Relaxed structures: amorphous Si51B49 oxynitride with 15% N

A learned potential made each cell by melting and quenching, and DFT then relaxed it at 0 K.

A cell of the glass, with its volume free (B19N9O53Si19), relaxed in r2SCAN+rVV10:
100
Lattice="10.9918 0 0 0 10.9918 0 0 0 10.9918" pbc="T T T"
B 9.802 4.808 0.036
N 10.226 6.202 -0.001
O 3.169 0.244 0.206
Si 7.116 4.253 0.152
Si 2.891 1.84 0.262
O 10.234 1.898 0.488
N 10.974 4.142 0.623
Si 2.958 9.68 0.559
Si 5.639 1.927 0.687
B 0.268 2.774 0.725
B 4.538 7.459 0.739
O 4.317 8.824 0.671
Si 0.705 5.686 0.754
O 1.539 2.287 1.016
B 6.759 10.54 0.97
O 4.153 2.466 1.071
O 6.847 2.935 1.059
O 6.98 5.566 1.081
O 0.318 10.611 1.116
O 5.925 0.533 1.442
Si 8.503 8.425 1.511
O 4.341 6.79 1.905
N 7.621 9.823 1.853
O 2.239 9.669 2.042
B 7.82 5.965 2.069
O 10.032 8.527 2.089
O 0.992 6.212 2.234
B 1.025 10.262 2.222
O 7.793 7.274 2.406
O 8.674 5.088 2.689
B 4.113 6.774 3.256
N 0.395 10.393 3.534
Si 10.354 9.002 3.628
Si 7.546 10.068 3.578
O 5.26 4.058 3.72
O 7.901 0.651 3.818
Si 1.324 6.65 3.758
O 2.889 7.066 3.808
O 5.151 6.393 4.081
N 6.014 9.702 4.118
O 3.855 2.188 4.171
O 8.668 3.036 4.241
Si 8.559 4.629 4.249
B 5.851 5.236 4.199
O 0.284 7.802 4.249
O 8.876 9.287 4.261
B 0.493 0.544 4.421
B 4.514 3.315 4.575
O 7.119 5.207 4.728
O 1.169 5.352 4.735
B 3.158 1.161 4.756
Si 8.765 1.555 4.818
O 10.302 1.072 4.926
N 1.702 1.245 4.887
O 9.826 5.137 5.125
O 3.931 0.158 5.339
B 0.122 4.665 5.285
Si 5.447 10.599 5.302
O 4.488 3.742 5.878
O 0.38 3.514 5.99
O 8.056 1.565 6.286
Si 1.321 2.229 6.297
O 6.811 7.781 6.643
N 6.384 10.762 6.737
B 4.05 3.188 7.045
B 7.401 0.779 7.172
N 2.741 2.644 7.248
O 0.539 1.16 7.274
Si 6.658 9.219 7.458
B 5.842 7.357 7.564
O 5.002 3.011 8.032
O 5.654 6.122 8.033
O 1.075 9.502 8.015
O 5.308 8.53 8.145
Si 1.215 0.097 8.295
O 2.788 0.493 8.376
O 7.755 0.855 8.496
B 2.846 1.866 8.503
O 7.911 9.345 8.469
O 1.774 6.991 8.727
O 3.446 5.338 9.077
Si 1.13 8.401 9.219
B 5.495 3.033 9.307
Si 4.995 5.671 9.457
B 2.394 6.071 9.539
Si 7.929 10.58 9.523
O 0.61 0.496 9.724
O 2.849 2.452 9.733
O 10.592 8.239 9.709
N 5.889 4.291 9.937
O 5.62 1.865 10.022
O 2.028 8.959 10.439
O 9.254 10.719 10.397
B 9.795 7.477 10.506
O 8.64 4.26 10.576
O 4.955 6.816 10.595
O 6.756 10.359 10.594
Si 10.576 0.416 10.946
O 2.033 5.925 10.856
O 8.603 8.023 10.936

A cell of the glass, with its volume free (B19N9O53Si19), relaxed in r2SCAN+rVV10:
100
Lattice="10.95 0 0 0 10.95 0 0 0 10.95" pbc="T T T"
B 8.495 1.562 0.036
Si 7.533 7.849 0.143
B 10.175 9.097 0.093
O 7.138 1.874 0.202
O 5.766 4.786 0.359
O 2.542 8.563 0.527
N 8.769 8.99 0.511
O 9.035 0.456 0.605
Si 0.903 3.349 0.781
O 2.391 4.115 0.873
O 0.222 8.75 0.941
B 1.479 9.326 0.885
B 8.298 10.262 0.919
O 10.583 4.249 1.208
O 1.628 10.668 1.152
O 6.949 6.996 1.396
O 0.844 1.94 1.539
Si 6.618 5.416 1.595
O 7.11 10.411 1.582
B 0.819 0.597 1.819
O 7.988 4.531 1.837
Si 9.524 4.649 2.377
O 0.011 0.14 2.815
O 9.699 6.207 2.795
O 5.693 5.306 2.91
Si 7.042 10.659 3.174
O 5.815 0.669 3.517
O 8.44 0.386 3.634
O 9.855 3.671 3.632
O 4.52 7.241 3.754
O 6.845 9.2 3.818
B 4.951 5.935 3.852
B 9.648 6.766 4.029
Si 9.998 0.382 4.076
O 9.685 8.126 4.138
B 5.066 1.541 4.253
O 5.562 2.777 4.517
O 3.492 9.66 4.501
O 3.844 1.101 4.715
B 10.503 3.078 4.677
O 1.072 6.233 4.672
O 10.376 1.735 4.855
O 4.623 5.215 4.978
O 7.215 6.81 4.987
Si 4.053 8.189 4.993
B 9.419 9.045 5.124
Si 6.938 8.39 5.217
O 10.209 10.154 5.156
B 3.834 10.767 5.233
N 9.621 5.952 5.283
O 0.366 3.739 5.586
Si 5.484 3.98 5.593
B 0.054 5.977 5.67
B 1.774 6.723 5.772
O 2.896 7.461 5.862
O 8.297 8.977 5.928
Si 8.074 5.868 6.031
N 5.43 8.559 5.983
N 7.007 4.543 6.28
O 4.308 10.646 6.526
B 1.163 3.206 6.617
N 0.837 6.382 6.845
B 5.229 9.681 6.889
O 2.294 3.898 6.951
N 4.935 3.516 7.158
N 0.84 1.975 7.295
B 10.414 1.567 7.475
O 9.422 2.524 7.534
O 8.27 6.454 7.543
O 0.541 8.928 7.63
O 10.075 0.289 7.806
Si 6.317 4.249 7.851
Si 3.469 3.369 7.981
O 5.986 9.821 8.001
B 1.838 1.307 8.136
Si 0.735 7.399 8.177
O 3.078 1.828 8.305
Si 0.18 10.229 8.513
O 1.532 0.134 8.77
O 7.248 3.303 8.771
O 5.783 5.471 8.79
Si 8.855 3.21 8.876
Si 9.048 6.229 8.942
O 9.474 4.677 9.05
O 10.392 7.078 9.086
O 2.01 7.302 9.155
O 3.981 8.989 9.344
Si 5.426 9.708 9.532
N 3.568 4.16 9.552
O 10.485 9.738 9.887
O 1.244 3.265 10.096
Si 4.803 5.274 10.086
Si 3.149 7.874 10.145
O 9.265 2.339 10.192
O 8.121 6.668 10.159
N 5.344 0.251 10.254
O 6.363 8.647 10.336
B 2.478 3.878 10.438
O 4.107 6.644 10.568
B 6.192 1.067 10.735
